Relaxed structures: amorphous SiO2/HfO2 with an oxide layer of 75% Ti and 25% Ba

Each slab has the added oxide between SiO2 below and HfO2 above. Learned potentials melted, quenched and relaxed it. DFT then relaxed only its middle, for up to 12 steps.

A slab (Ba2Hf24O110Si24Ti6), relaxed in r2SCAN:
166
Lattice="10.5 0 0 0 10.5 0 0 0 29" pbc="T T F"
O 8.124 0.929 5.216
O 9.106 3.44 5.417
O 7.974 6.078 5.36
O 7.489 8.835 5.434
O 5.513 0.102 5.53
O 0.269 1.223 5.488
Si 9.298 1.867 5.855
Si 7.098 10.354 5.878
O 2.879 0.58 6.029
O 4.642 2.486 6.121
Si 8.251 4.642 6.139
Si 7.268 7.373 6.114
O 5.643 7.14 6.154
O 6.774 4.021 6.339
O 1.047 9.253 6.293
Si 1.318 0.357 6.409
Si 4.408 0.924 6.413
O 4.247 4.987 6.376
O 2.831 7.26 6.473
Si 5.257 3.793 6.808
Si 4.265 6.544 6.796
Si 1.547 7.996 7.199
O 7.22 0.104 7.49
O 9.171 1.807 7.475
O 9.016 5.047 7.528
O 0.276 7.023 7.482
O 8.074 7.434 7.547
O 1.049 0.831 7.946
O 4.71 0.629 8.003
Si 9.333 6.546 8.102
O 5.75 8.758 8.307
O 5.366 3.629 8.42
O 4.401 6.579 8.418
Si 6.03 10.327 8.544
Si 10.263 1.562 8.627
O 2.059 8.61 8.607
O 2.837 3.448 8.98
Si 5.388 7.514 9.338
O 0.248 2.928 9.397
Si 4.314 3.667 9.646
O 9.491 0.629 9.677
O 9.267 6.48 9.706
O 6.728 6.702 9.886
O 6.339 0.377 9.988
Si 1.702 3.101 10.168
Si 1.689 8.453 10.182
O 1.864 6.831 10.322
O 8.159 8.841 10.352
O 4.111 5.037 10.511
O 0.166 8.937 10.479
Si 8.099 7.255 10.628
O 4.877 2.551 10.658
O 4.686 8.006 10.666
Si 9.374 9.874 10.695
Ba 8.169 4.033 10.775
O 1.978 1.846 11.12
Si 2.735 5.724 11.12
Si 5.646 1.208 11.203
O 1.679 4.433 11.163
O 2.562 9.309 11.208
O 6.988 1.851 11.863
O 4.681 0.272 12.028
O 9.011 0.013 12.119
O 8.361 6.701 12.103
Ti 3.98 8.155 12.38
O 9.292 2.668 12.462
O 3.179 6.471 12.479
Hf 2.688 0.544 12.564
Si 8.351 1.395 12.704
O 5.359 8.07 13.486
O 2.967 9.188 13.623
O 1.081 0.424 13.787
Ba 0.919 3.464 13.833
O 0.053 8.298 13.796
O 3.42 1.831 13.893
O 7.755 1.076 14.154
Hf 9.01 7.066 14.186
Ti 1.399 9.22 14.581
O 10.046 5.52 14.661
O 7.161 6.88 14.829
O 4.265 3.963 15.042
Si 5.715 7.545 15.009
Si 3.812 2.421 15.346
O 2.15 5.397 15.252
O 4.587 6.479 15.453
O 9.911 2.254 15.59
Ti 8.462 1.211 15.817
Si 3.657 5.242 15.804
O 1.802 7.934 16.043
O 5.102 1.844 16.121
O 5.655 8.662 16.148
O 2.033 10.334 16.11
O 9.547 10.34 16.081
O 2.366 2.521 16.188
O 9.493 7.539 16.198
Hf 0.661 6.264 16.272
Ti 0.678 1.014 16.405
O 7.433 1.402 17.373
O 3.571 4.987 17.439
Ti 5.921 2.553 17.669
O 6.869 4.089 17.695
O 0.681 4.772 17.656
Hf 2.247 8.962 17.837
O 0.675 2.075 17.891
O 0.426 10.016 17.945
O 3.985 10.097 17.91
Hf 9.342 8.515 17.985
Hf 5.497 8.61 18.138
O 7.487 9.278 18.062
Ti 2.226 3.213 18.209
O 3.964 2.612 18.305
O 0.755 7.391 18.351
O 3.617 7.584 18.576
O 5.966 6.733 18.789
O 8.871 6.72 18.86
Hf 7.378 5.286 19.247
Hf 4.093 5.743 19.284
Hf 7.569 0.441 19.369
O 5.896 1.668 19.352
Hf 0.198 5.674 19.377
Hf 0.368 0.794 19.535
Hf 3.934 0.832 19.489
O 9.103 1.632 19.589
O 2.151 1.961 19.732
O 2.212 4.694 19.728
O 2.205 9.837 19.82
O 5.583 4.506 19.93
O 9.18 4.452 19.887
O 9.285 9.594 19.869
O 5.646 9.713 19.888
O 0.432 0.389 21.514
O 3.932 0.396 21.511
O 7.432 0.396 21.513
O 0.436 5.639 21.518
O 3.933 5.648 21.516
O 7.432 5.649 21.518
O 0.434 3.113 21.709
O 3.933 3.121 21.712
O 7.436 3.123 21.706
O 0.433 8.363 21.699
O 3.934 8.37 21.713
O 7.432 8.37 21.712
Hf 2.183 4.235 22.001
Hf 5.684 4.239 21.997
Hf 9.187 4.237 22
Hf 2.182 9.483 21.992
Hf 5.682 9.487 21.998
Hf 9.184 9.486 21.994
Hf 0.432 1.646 23.099
Hf 3.932 1.648 23.097
Hf 7.433 1.652 23.095
Hf 0.433 6.901 23.098
Hf 3.932 6.899 23.102
Hf 7.432 6.902 23.103
O 2.181 0.353 23.465
O 5.68 0.358 23.468
O 9.182 0.356 23.466
O 2.181 2.795 23.529
O 5.685 2.799 23.521
O 9.183 2.798 23.526
O 2.186 5.606 23.472
O 5.681 5.608 23.471
O 9.183 5.608 23.471
O 2.178 8.048 23.524
O 5.683 8.05 23.53
O 9.187 8.05 23.522

A slab (Ba2Hf24O110Si24Ti6), relaxed in r2SCAN:
166
Lattice="10.5 0 0 0 10.5 0 0 0 29" pbc="T T F"
O 7.371 4.934 5.239
O 4.651 5.591 5.212
O 2.756 3.813 5.448
O 6.246 7.569 5.426
O 1.428 1.684 5.487
O 9.384 2.866 5.481
Si 6.162 5.963 5.729
O 9.777 0.232 5.751
O 4.251 1.66 5.913
Si 3.29 5.213 6.03
O 2.093 6.323 6.042
Si 10.389 1.69 6.055
Si 2.782 2.344 6.136
O 6.855 2.518 6.091
Si 8.045 3.649 6.068
O 6.211 10.37 6.052
O 8.3 8.687 6.199
O 0.492 8.458 6.389
Si 6.706 8.83 6.372
Si 5.757 1.38 6.527
Si 9.676 9.382 6.635
Si 1.117 7.121 7.081
O 6.214 5.723 7.334
O 8.59 4.231 7.508
O 3.717 4.89 7.56
O 10.267 6.33 7.567
O 10.495 1.789 7.687
O 2.528 2.356 7.754
O 6.161 8.542 7.869
O 5.701 1.542 8.139
O 9.468 9.701 8.206
Si 9.78 4.975 8.333
O 0.676 4.146 8.371
Si 5.046 5.304 8.366
O 2.06 7.514 8.352
Si 1.121 2.605 8.528
O 5.568 4.048 9.177
O 4.88 6.595 9.333
Si 5.944 7.855 9.309
Si 6.014 2.488 9.441
Si 10.409 9.552 9.519
O 1.416 10.266 9.529
O 9.129 5.301 9.774
O 7.392 7.303 9.787
O 7.456 2.302 10.017
Si 1.704 7.31 9.962
O 1.146 2.268 10.11
O 0.201 8.055 10.058
O 5.344 8.854 10.419
O 1.727 5.829 10.481
O 4.875 2.215 10.599
Si 8.068 6.127 10.642
O 9.894 0.133 10.671
Si 0.97 0.782 10.756
O 2.812 8.103 10.908
O 3.623 0.057 11.337
Si 4.046 8.999 11.399
O 6.955 5.172 11.483
Si 4.436 1.353 11.864
Ba 3.455 4.891 11.862
O 8.704 6.623 12.075
Ba 8.276 1.637 12.156
O 1.297 0.859 12.296
O 5.725 0.776 12.719
O 3.491 2.309 12.751
Si 7.81 5.489 12.886
O 4.504 8.657 12.944
O 8.619 4.128 13.292
O 1.24 3.811 13.352
Ti 1.759 2.11 13.669
O 6.962 6.06 14.103
O 10.253 6.146 14.114
Ti 5.301 10.048 14.135
O 10.04 9.497 14.248
Ti 10.207 4.38 14.277
O 0.046 1.613 14.447
O 4.459 6.273 14.723
O 1.966 7.746 14.76
Ti 0.106 7.809 14.783
O 3.641 10.02 14.906
O 8.184 0.758 14.982
Si 9.807 0.352 15.135
Ti 3.683 7.93 15.055
O 6.02 8.858 15.208
O 2.595 2.209 15.281
Si 5.921 5.801 15.345
O 5.689 1.01 15.578
O 6.016 4.256 15.807
O 9.96 4.005 15.968
Si 7.186 1.046 16.235
Hf 3.639 0.996 16.361
O 9.95 7.69 16.373
O 10.051 0.062 16.703
O 6.271 6.671 16.654
O 3.847 8.077 16.869
O 7.544 2.329 17.158
Hf 6.149 8.593 17.354
O 7.402 10.398 17.415
O 2.16 0.264 17.586
O 4.349 2.421 17.659
O 1.196 2.679 17.831
Hf 6.318 3.981 17.784
O 8.156 4.883 17.938
O 4.472 4.97 17.946
O 1.231 5.234 17.902
O 4.637 10.229 17.867
Hf 10.055 3.959 17.957
Hf 9.743 8.956 17.969
O 1.229 8.396 18.124
O 7.943 7.998 18.181
Hf 2.816 3.806 18.327
Ti 2.959 9.066 18.347
O 5.531 7.949 19.09
Hf 1.13 1.188 19.197
Hf 7.921 1.203 19.238
O 9.629 2.345 19.163
Hf 4.675 1.154 19.402
O 6.326 2.493 19.358
Hf 4.576 6.333 19.44
Hf 8.221 6.344 19.358
Hf 1.15 6.624 19.382
O 2.957 7.607 19.575
O 9.886 7.565 19.565
O 9.87 10.363 19.574
O 2.849 2.337 19.714
O 9.915 5.107 19.785
O 6.384 5.288 19.76
O 6.375 0.001 19.898
O 2.806 5.096 19.898
O 2.888 10.287 19.864
O 1.113 1.027 21.483
O 4.608 1.026 21.477
O 8.117 1.029 21.475
O 1.114 6.276 21.479
O 4.611 6.277 21.479
O 8.115 6.28 21.477
O 1.112 3.754 21.673
O 4.609 3.755 21.668
O 8.111 3.757 21.669
O 1.114 9.003 21.671
O 4.61 9.005 21.675
O 8.114 9.009 21.671
Hf 2.86 4.875 21.964
Hf 6.36 4.874 21.962
Hf 9.861 4.874 21.962
Hf 2.861 10.123 21.968
Hf 6.362 10.122 21.962
Hf 9.865 10.125 21.963
Hf 1.111 2.29 23.064
Hf 4.61 2.288 23.058
Hf 8.111 2.288 23.057
Hf 1.112 7.539 23.062
Hf 4.611 7.538 23.063
Hf 8.113 7.541 23.059
O 2.863 1 23.437
O 6.362 0.999 23.428
O 9.862 0.999 23.434
O 2.861 6.249 23.434
O 6.363 6.249 23.431
O 9.862 6.251 23.431
O 2.861 3.441 23.49
O 6.358 3.438 23.484
O 9.859 3.44 23.488
O 2.86 8.69 23.495
O 6.362 8.69 23.488
O 9.862 8.692 23.488

A slab (Ba2Hf24O110Si24Ti6), relaxed in r2SCAN:
166
Lattice="10.5 0 0 0 10.5 0 0 0 29" pbc="T T F"
O 0.847 8.879 5.196
O 0.932 1.259 5.412
O 0.265 6.257 5.523
O 2.784 7.264 5.538
Si 1.23 7.497 5.966
Si 0.783 10.255 6.047
O 1.045 3.868 6.117
O 5.348 8.243 6.148
O 8.918 4.305 6.185
O 4.71 5.647 6.276
Si 10.377 4.962 6.43
Si 4.135 7.156 6.395
Si 1.398 2.364 6.541
O 9.794 10.191 6.643
O 8.168 1.87 6.766
O 2.973 2.084 6.842
O 4.761 0.127 6.932
O 6.418 3.913 6.963
Si 7.937 3.423 7.14
O 7.31 9.97 7.148
O 2.071 10.156 7.065
Si 5.804 9.42 7.216
Si 8.584 0.428 7.39
Si 3.33 0.616 7.472
Si 5.347 4.935 7.592
O 1.03 7.616 7.596
O 0.608 2.029 7.922
O 10.328 5.417 7.992
O 3.703 7.353 7.954
O 4.253 4.157 8.501
O 5.888 6.121 8.614
O 8.192 3.64 8.713
O 5.713 8.797 8.72
Si 0.256 6.779 8.761
O 9.165 0.664 8.912
Si 4.938 7.411 9.01
O 3.46 0.611 9.079
Si 0.012 1.448 9.321
O 9.385 7.573 9.277
Si 4.092 3.482 9.939
O 5.367 2.526 10.138
O 1.234 6.764 10.065
O 1.103 0.605 10.157
Si 8.81 3.653 10.197
O 10.043 2.613 10.329
Si 2.666 0.986 10.428
O 2.746 2.651 10.383
O 4.458 7.323 10.523
O 9.517 5.002 10.725
Si 9.034 8.144 10.776
O 7.886 9.273 10.877
O 4.11 4.659 10.994
O 7.61 3.361 11.224
Si 6.316 2.435 11.434
O 6.796 0.937 11.538
O 10.456 8.494 11.476
Si 4.168 6.144 11.594
Si 1.298 7.346 11.655
O 3.28 0.397 11.778
O 8.363 7.016 11.771
Si 6.938 9.923 12.029
Si 9.314 5.779 12.141
O 2.639 6.321 12.062
O 5.475 9.309 12.319
O 2.11 8.597 12.476
O 0.295 6.321 12.629
O 5.482 2.909 12.743
O 5.356 6.061 12.667
Ti 3.715 9.405 12.939
Ba 1.84 3.928 13.013
O 8.776 4.836 13.288
O 7.779 10.021 13.439
O 4.102 7.771 14.11
O 1.552 1.7 14.296
Si 5.743 2.836 14.34
O 7.18 2.037 14.51
Ti 4.914 5.968 14.453
Ba 0.023 8.794 14.519
O 3.534 5.018 14.587
O 3.611 10.063 14.707
Si 7.727 0.497 14.763
O 6.244 4.306 14.928
O 4.454 2.202 15.043
O 9.297 0.615 15.136
Hf 8.349 4.53 15.175
O 9.981 3.405 15.274
Ti 2.958 1.205 15.624
Ti 0.238 1.794 15.602
O 8.285 6.465 15.62
Ti 4.009 8.415 15.832
O 6.766 10.333 15.843
O 1.221 0.044 16.039
O 5.409 6.986 16.049
O 2.398 7.77 16.341
O 1.911 2.683 16.509
Hf 7.107 6.655 17.219
O 3.281 0.554 17.335
O 8.242 4.563 17.321
O 4.909 8.99 17.491
O 7.891 1.607 17.701
O 10.494 1.691 17.684
O 7.582 8.562 17.722
O 10.454 8.592 17.669
O 5.458 1.773 17.761
Hf 6.581 10.415 17.835
O 0.627 5.104 17.9
O 5.801 5.077 17.874
Hf 1.36 7.092 18.043
Hf 1.331 10.451 18.034
Ti 1.426 3.193 18.206
Hf 6.796 3.275 18.181
O 3.129 3.702 18.722
O 3.124 6.584 18.807
O 2.261 8.896 18.935
O 8.225 6.613 19.033
O 2.054 1.552 19.148
Hf 4.045 1.7 19.176
Hf 9.458 5.019 19.19
Hf 9.086 8.564 19.201
Hf 9.196 1.527 19.278
Hf 4.421 5.173 19.295
Hf 4.165 8.482 19.277
O 7.97 10.324 19.433
O 8.151 3.373 19.622
O 0.159 3.319 19.738
O 0.135 6.891 19.744
O 10.486 10.345 19.7
O 5.104 10.373 19.663
O 5.399 3.309 19.791
O 5.422 6.944 19.792
O 4.159 1.614 21.402
O 9.406 1.612 21.399
O 4.154 5.106 21.405
O 9.404 5.106 21.406
O 4.158 8.605 21.406
O 9.406 8.603 21.404
O 1.432 1.608 21.599
O 6.683 1.607 21.595
O 1.43 5.107 21.608
O 6.681 5.106 21.602
O 1.432 8.605 21.602
O 6.682 8.606 21.599
Hf 0.317 3.357 21.892
Hf 5.566 3.356 21.887
Hf 0.317 6.856 21.895
Hf 5.567 6.854 21.889
Hf 0.32 10.357 21.886
Hf 5.57 10.357 21.888
Hf 2.904 1.608 22.986
Hf 8.154 1.608 22.983
Hf 2.903 5.106 22.991
Hf 8.152 5.105 22.989
Hf 2.903 8.605 22.99
Hf 8.152 8.605 22.987
O 1.754 3.355 23.418
O 4.195 3.356 23.361
O 7.005 3.355 23.412
O 9.446 3.356 23.363
O 1.754 6.859 23.422
O 4.194 6.856 23.36
O 7.004 6.857 23.415
O 9.444 6.857 23.365
O 1.757 10.358 23.413
O 4.197 10.359 23.358
O 7.007 10.359 23.412
O 9.446 10.359 23.353
